Relaxed structures: amorphous Si49Ta45Y6 oxynitride with 6% N

A learned potential made each cell by melting and quenching, and set its density. DFT then relaxed only the atoms.

A cell of the glass (N3O50Si12Ta11Y2), relaxed in r2SCAN:
78
Lattice="10.5885 0 0 0 10.5885 0 0 0 10.5885" pbc="T T T"
O 5.772 0.744 0
O 9.006 1.232 0.016
Ta 7.596 0.1 0.064
O 8.193 8.856 0.124
Si 9.135 4.972 0.344
O 2.017 5.098 0.358
O 5.059 3.423 0.489
Ta 5.716 5.113 0.704
O 9.454 6.533 0.773
O 3.356 1.202 0.926
Si 9.009 7.995 1.243
O 2.148 7.543 1.282
Si 1.384 8.94 1.309
O 9.288 3.905 1.526
Si 2.566 6.007 1.556
O 10.374 8.828 1.605
O 4.17 5.873 1.696
O 7.501 0.342 1.97
Y 9.449 1.924 2.049
O 1.043 1.842 2.521
O 6.517 5.066 2.478
O 7.962 7.918 2.496
O 2.013 9.843 2.528
Ta 2.7 1.131 2.589
O 1.804 5.562 2.929
O 3.964 2.449 3.343
Y 6.339 0.628 3.794
O 8.155 1.935 3.948
Si 6.84 5.075 4.045
O 3.882 10.571 4.042
Si 7.84 7.95 4.106
O 8.342 4.52 4.37
O 2.232 7.696 4.403
Si 1.992 6.08 4.451
O 9.354 7.642 4.624
O 7.252 9.385 4.64
N 6.804 6.681 4.731
Ta 3.88 3.635 4.849
Ta 2.626 9.433 4.921
Si 8.628 3.056 5.018
N 5.849 4.055 4.997
O 3.426 5.506 4.953
O 1.999 3.377 5.114
O 0.94 10.198 5.235
O 10.195 3.007 5.28
N 0.623 5.685 5.446
Si 0.729 3.987 5.897
Si 9.995 6.844 5.905
O 6.257 0.854 6.064
O 4.216 2.758 6.44
O 9.217 10.328 6.446
O 7.953 2.757 6.457
Si 0.107 9.712 6.581
Ta 6.762 6.507 6.695
O 0.138 8.089 6.705
O 3.08 9.334 6.672
O 8.743 6.279 6.774
Ta 6.134 3.122 6.857
Ta 7.389 10.152 6.856
O 4.894 6.719 7.226
O 6.976 8.337 7.182
O 0.856 3.85 7.488
O 6.594 4.797 7.574
O 0.88 10.247 7.887
O 2.71 5.622 8.385
O 7.41 0.039 8.603
O 5.605 2.495 8.58
Si 4.018 6.576 8.58
Ta 2.506 9.649 8.71
O 3.662 0.438 8.865
O 3.436 8.041 9.002
Ta 1.543 4.353 9.234
O 2.696 2.905 9.493
O 10.251 4.608 9.777
O 4.998 6.037 9.757
Ta 4.423 1.929 9.939
O 1.663 9.615 10.437
O 7.513 5.038 10.546

A cell of the glass (N3O53Si13Ta12Y), relaxed in r2SCAN:
82
Lattice="10.7521 0 0 0 10.7521 0 0 0 10.7521" pbc="T T T"
Si 2.124 4.566 0.067
Ta 4.025 8.814 0.823
O 6.048 9.634 1.246
O 10.172 5.835 1.29
O 10.042 2.081 1.357
O 1.941 4.871 1.63
O 3.102 10.276 1.652
Si 0.545 5.301 2.351
O 4.128 7.734 2.354
O 0.325 10.408 2.535
O 1.533 1.912 2.849
Si 10.742 2.408 2.818
Si 6.646 9.374 2.758
O 7.069 7.829 3.029
O 10.681 4.002 3.071
O 7.897 10.393 3.083
Ta 2.038 0.075 3.189
O 0.892 6.524 3.33
O 6.709 5.205 3.418
O 9.804 8.561 3.538
N 5.324 9.676 3.821
O 9.828 1.615 3.874
O 5.92 2.17 3.863
Si 4.2 8.39 3.881
Ta 9.622 10.447 3.918
Si 10.578 7.351 4.227
O 3.432 0.855 4.291
O 2.738 9.022 4.272
O 9.347 6.298 4.477
Ta 7.545 6.705 4.57
Ta 6.287 3.945 4.69
Ta 5.223 0.733 4.814
O 4.519 7.124 4.87
O 0.902 10.532 4.986
O 4.569 4.481 5.304
O 0.531 7.871 5.542
O 7.736 2.904 5.554
O 9.061 10.218 5.732
O 1.866 5.134 5.819
O 7.454 8.173 5.787
N 7.251 5.293 5.927
Ta 3.549 5.921 6.08
O 6.478 10.652 6.063
O 9.995 4.223 6.209
Ta 1.691 9.284 6.223
O 4.686 1.728 6.404
Si 7.689 9.67 6.44
Si 8.387 4.092 6.451
O 2.776 7.627 6.816
Si 0.61 4.782 6.89
O 3.121 10.349 6.974
O 0.342 6.098 7.712
O 1.312 3.606 7.789
O 4.108 5.487 7.84
O 0.581 9.149 7.881
Ta 3.968 1.106 8.005
O 8.132 3.822 8.02
N 7.926 9.591 8.14
O 2.133 1.274 8.658
O 4.352 2.935 8.735
Y 1.74 7.327 8.791
O 5.258 0.205 8.977
Si 1.175 2.523 8.979
Si 4.607 4.482 9.069
Ta 9.595 9.183 9.14
O 10.331 2.28 9.186
Si 7.733 4.416 9.45
O 6.153 4.834 9.463
O 8.803 5.607 9.807
O 10.487 7.61 9.939
Ta 6.706 9.763 9.89
O 5.217 8.565 10.014
O 10.05 10.68 10.047
O 0.967 5.489 10.081
O 3.588 4.976 10.271
O 1.741 3.068 10.417
O 8.226 8.733 10.439
O 8.041 3.232 10.501
Si 10.197 6.093 10.453
O 7.555 0.622 10.568
Ta 9.139 1.677 10.555
O 2.67 8.045 10.656

A cell of the glass (N3O50Si12Ta11Y2), relaxed in r2SCAN:
78
Lattice="10.5885 0 0 0 10.5885 0 0 0 10.5885" pbc="T T T"
O 3.825 3.824 0.349
O 8.933 5.182 0.576
O 6.703 10.328 0.615
O 1.052 4.901 0.693
Ta 1.915 3.357 0.938
Ta 5.688 8.743 0.854
O 9.192 0.398 1.191
Ta 0.031 6.496 1.328
O 1.589 7.561 1.255
O 6.423 4.516 1.405
O 3.956 6.181 1.382
N 9.058 7.609 1.428
O 8.441 2.747 1.537
Si 8.026 4.308 1.606
O 3.934 8.792 1.58
O 0.503 2.229 1.717
Si 3.082 7.449 1.909
Si 9.583 1.728 2.069
Ta 4.628 4.309 2.266
O 6.605 8.29 2.439
O 2.792 3.718 2.61
O 5.192 2.597 2.999
O 8.509 4.697 3.114
Ta 8.451 8.257 3.091
N 0.399 5.982 3.298
O 10.208 9.095 3.445
O 2.801 7.356 3.487
O 9.367 1.439 3.685
O 4.879 5.226 3.858
Si 9.505 5.524 4.058
O 7.681 9.694 4.308
Si 1.701 6.542 4.358
O 8.634 6.894 4.361
Si 5.129 1.962 4.472
O 4.105 0.716 4.592
O 1.818 10.062 4.681
Si 0.472 9.177 4.803
O 6.658 1.567 4.899
Ta 8.282 0.61 5.065
O 2.597 5.546 5.28
O 0.946 7.684 5.3
O 9.835 4.643 5.358
Si 2.933 0.194 5.585
O 4.515 3.024 5.561
Ta 4.402 4.862 5.814
O 10.013 9.951 5.821
O 6.326 5.131 6.219
O 2.224 1.343 6.499
O 3.68 9.761 6.658
Si 10.146 4.566 6.935
N 8.15 0.448 7.066
O 0.098 3.098 7.308
O 0.679 5.644 7.37
O 7.187 2.987 7.515
Si 7.146 4.602 7.519
O 4.038 4.948 7.609
O 8.75 5.019 7.664
O 8.796 7.91 7.72
Ta 9.484 9.598 7.799
O 0.768 8.847 7.904
O 5.671 0.999 8.133
Si 7.245 1.481 8.077
Ta 1.265 1.788 8.155
Ta 4.237 10.413 8.36
Ta 1.138 7.106 8.459
O 10.571 0.609 8.583
O 6.601 5.294 8.866
O 2.792 0.687 9.016
O 2.808 6.94 9.122
O 7.833 1.467 9.599
Y 8.22 6.758 9.632
O 4.766 9.203 9.589
O 8.651 9.57 9.607
O 1.618 2.827 9.667
Y 4.538 5.585 9.696
O 10.536 6.862 9.851
O 6.219 7.268 10.48
Si 8.135 0.191 10.564

A cell of the glass (N4O49Si13Ta11Y), relaxed in r2SCAN:
78
Lattice="10.5791 0 0 0 10.5791 0 0 0 10.5791" pbc="T T T"
O 7.187 9.4 0.006
N 8.241 2.011 0.222
N 9.741 9.855 0.517
Si 5.727 9.552 0.739
O 1.452 2.711 0.802
Si 7.244 3.323 0.759
O 8.25 4.581 0.924
O 9.823 6.808 1.029
Ta 8.044 0.222 1.075
Ta 0.212 8.376 1.074
O 6.129 0.326 1.548
O 5.389 8.315 1.696
O 2.687 4.349 2.206
O 6.703 3.006 2.268
Si 1.35 3.421 2.281
O 10.554 4.289 2.293
Ta 9.062 5.551 2.302
O 4.739 5.993 2.518
O 7.409 6.701 2.488
Si 5.871 7.144 2.718
O 0.995 8.399 2.789
O 8.37 10.39 2.916
Si 3.454 5.316 3.231
O 1.47 2.419 3.546
O 2.325 6.377 3.708
Si 7.314 3.179 3.763
O 10.111 6.416 3.797
O 8.118 4.593 3.879
Si 0.956 7.198 3.917
O 8.365 2.024 4.127
O 5.769 7.64 4.273
Si 8.243 0.442 4.418
O 4.025 4.498 4.486
O 6.157 3.095 4.867
O 6.84 0.138 5.219
O 3.664 2.058 5.258
Ta 1.753 1.876 5.436
Si 4.65 3.326 5.376
O 0.935 7.831 5.377
O 3.483 8.668 5.361
O 9.447 10.509 5.357
O 1.6 0.052 5.5
Si 4.866 7.883 5.599
O 0.119 3.008 5.743
Y 8.407 6.022 5.748
O 8.75 8.027 5.839
O 4.536 6.453 6.279
O 2.115 4.916 6.37
Ta 1.938 8.941 6.514
Si 9.265 9.359 6.53
O 5.734 8.755 6.648
Si 6.568 10.128 6.722
O 4.82 3.696 6.967
O 9.945 5.437 7.049
Ta 0.558 4.082 7.212
O 1.902 2.304 7.318
O 7.099 5.444 7.444
O 7.981 9.867 7.429
N 0.11 9.298 7.503
Ta 3.314 5.78 7.599
O 5.686 0.558 7.698
O 2.483 7.434 7.73
O 3.007 10.081 7.746
O 7.716 2.939 8.299
Ta 6.133 4.215 8.331
Ta 4.16 0.429 8.792
O 9.405 0.794 8.839
O 2.122 4.497 8.818
O 4.723 5.469 8.845
N 10.447 3.131 8.951
Si 8.934 2.318 9.181
Ta 0.158 10.122 9.263
O 3.715 2.123 9.359
O 1.528 0.736 9.533
Ta 1.737 2.733 9.524
O 1.232 8.582 10.154
O 4.548 9.866 10.239
O 6.142 3.742 10.256

A cell of the glass (N3O50Si12Ta11Y2), relaxed in r2SCAN:
78
Lattice="10.5885 0 0 0 10.5885 0 0 0 10.5885" pbc="T T T"
O 1.16 7.16 0.136
Si 1.274 0.231 0.2
O 8.623 0.811 0.269
Si 1.98 2.913 0.477
O 8.34 3.779 0.63
O 2.348 1.326 0.67
O 0.421 2.919 0.945
O 5.665 4.634 0.952
Ta 5.291 7.935 1.048
O 0.216 10.444 1.37
O 2.913 3.806 1.481
Si 0.41 6.801 1.51
O 9.508 7.421 1.577
Si 9.333 0.48 1.673
O 0.301 5.218 1.702
Ta 9.626 3.807 2.002
O 6.84 7.235 1.951
O 5.129 9.529 2.052
Ta 4.307 4.668 2.324
N 4.206 6.663 2.337
O 8.49 9.899 2.399
Si 8.303 6.852 2.544
O 9.41 1.772 2.63
O 8.485 5.276 2.758
O 1.292 7.335 2.798
O 5.231 3.349 3.354
Si 4.895 9.649 3.675
Ta 2.849 7.03 3.771
O 8.457 7.698 3.942
O 7.141 0.892 3.992
O 9.994 3.632 4.049
O 3.56 8.822 3.987
O 1.713 0.484 4.081
N 3.168 5.075 4.067
Ta 7.989 9.519 4.154
O 4.588 0.568 4.257
O 6.142 9.079 4.52
Ta 6.053 2.183 4.645
Y 10.38 1.432 4.806
O 7.376 3.601 4.807
Si 8.929 3.944 5.251
O 9.233 10.22 5.277
Ta 2.859 0.663 5.441
O 3.982 2.485 5.574
O 2.462 7.216 5.715
Ta 3.614 4.361 5.781
O 9.171 5.381 5.946
O 1.516 1.583 6.362
N 9.28 2.738 6.434
O 5.087 5.34 6.505
O 2.967 9.699 6.55
O 6.333 1.883 6.551
O 2.163 4.375 6.785
Si 2.898 8.106 7.002
O 4.339 7.604 7.507
Ta 7.709 2.519 7.63
Si 9.27 5.417 7.586
O 6.795 7.312 7.611
Si 5.425 6.433 7.7
Y 0.912 2.998 7.997
O 9.297 6.978 7.987
O 7.888 4.524 8.05
O 8.547 0.981 8.293
O 1.988 7.915 8.334
O 10.413 4.69 8.387
O 5.521 5.565 9.061
Ta 7.925 7.704 9.097
O 6.656 2.815 9.277
O 9.048 9.247 9.388
Si 9.282 0.237 9.501
O 0.295 0.698 9.494
O 2.256 3.289 9.564
Si 2.279 8.017 9.932
Ta 6.879 4.512 10.079
O 7.947 6.185 10.161
O 6.399 8.394 10.176
O 2.116 9.562 10.34
O 3.78 7.674 10.436

A cell of the glass (N3O51Si12Ta12Y), relaxed in r2SCAN:
79
Lattice="10.6166 0 0 0 10.6166 0 0 0 10.6166" pbc="T T T"
O 7.56 2.581 0.047
Ta 10.053 7.933 0.185
O 6.039 4.703 0.508
Si 1.257 3.633 0.613
O 1.238 7.643 0.599
O 5.016 2.22 0.682
Si 6.341 3.123 0.944
O 9.49 6.225 0.859
O 2.329 2.521 1.046
O 3.649 6.643 0.959
O 10.326 3.467 1.138
O 6.617 9.451 1.26
O 1.498 5.044 1.429
O 10.089 9.34 1.519
Si 3.797 2.607 1.698
Ta 4.884 5.906 2.122
O 4.096 4.099 2.155
Ta 2.067 6.87 2.185
Ta 10.084 5.003 2.382
O 1.474 0.383 2.462
O 6.749 3.028 2.512
O 4.357 9.35 2.519
O 6.067 7.34 2.593
Si 5.964 8.958 2.647
Si 0.507 9.71 2.691
O 3.843 1.53 2.923
O 1.837 8.711 2.965
O 0.379 6.545 3.062
O 8.397 4.833 3.247
Ta 3.121 10.47 3.341
N 3.543 6.437 3.496
Si 7.063 4.033 3.76
O 0.344 4.096 3.907
O 5.787 5.047 3.881
N 6.584 9.776 3.939
O 10.407 9.831 4.109
O 0.741 1.611 4.825
O 2.987 4.233 4.942
O 8.797 0.931 5.056
Si 10.338 0.406 5.222
O 7.209 3.305 5.188
Ta 4.314 5.786 5.231
O 3.326 10.516 5.177
Ta 1.399 3.359 5.293
Ta 7.155 0.058 5.376
O 5.61 7.214 5.511
O 5.653 1.259 5.873
O 2.57 2.136 6.522
O 5.213 4.551 6.457
O 3.201 6.464 6.647
Si 6.173 8.13 6.731
N 7.439 9.267 6.681
O 10.583 10.455 6.676
Ta 3.844 0.939 6.839
Ta 6.238 3.049 6.9
O 0.726 4.041 6.909
O 4.845 9.067 7.111
O 7.8 2.02 7.618
O 4.868 2.22 7.907
O 6.337 6.987 7.938
Si 2.919 6.493 8.242
Y 9.252 9.893 8.195
O 3.314 10.565 8.379
O 6.89 4.213 8.505
Si 0.659 4.518 8.461
O 1.422 5.954 8.536
Si 4.168 9.2 8.588
O 9.694 4.331 8.818
O 4.09 5.538 8.948
O 3.18 7.961 8.866
Ta 8.657 2.727 9.145
O 10.441 8.325 9.062
O 9.67 1.266 9.305
Ta 5.92 5.699 9.256
O 1.399 3.654 9.615
O 5.408 9.361 9.608
O 8.152 8.806 9.96
O 6.269 7.086 10.533
Si 6.628 8.691 10.467
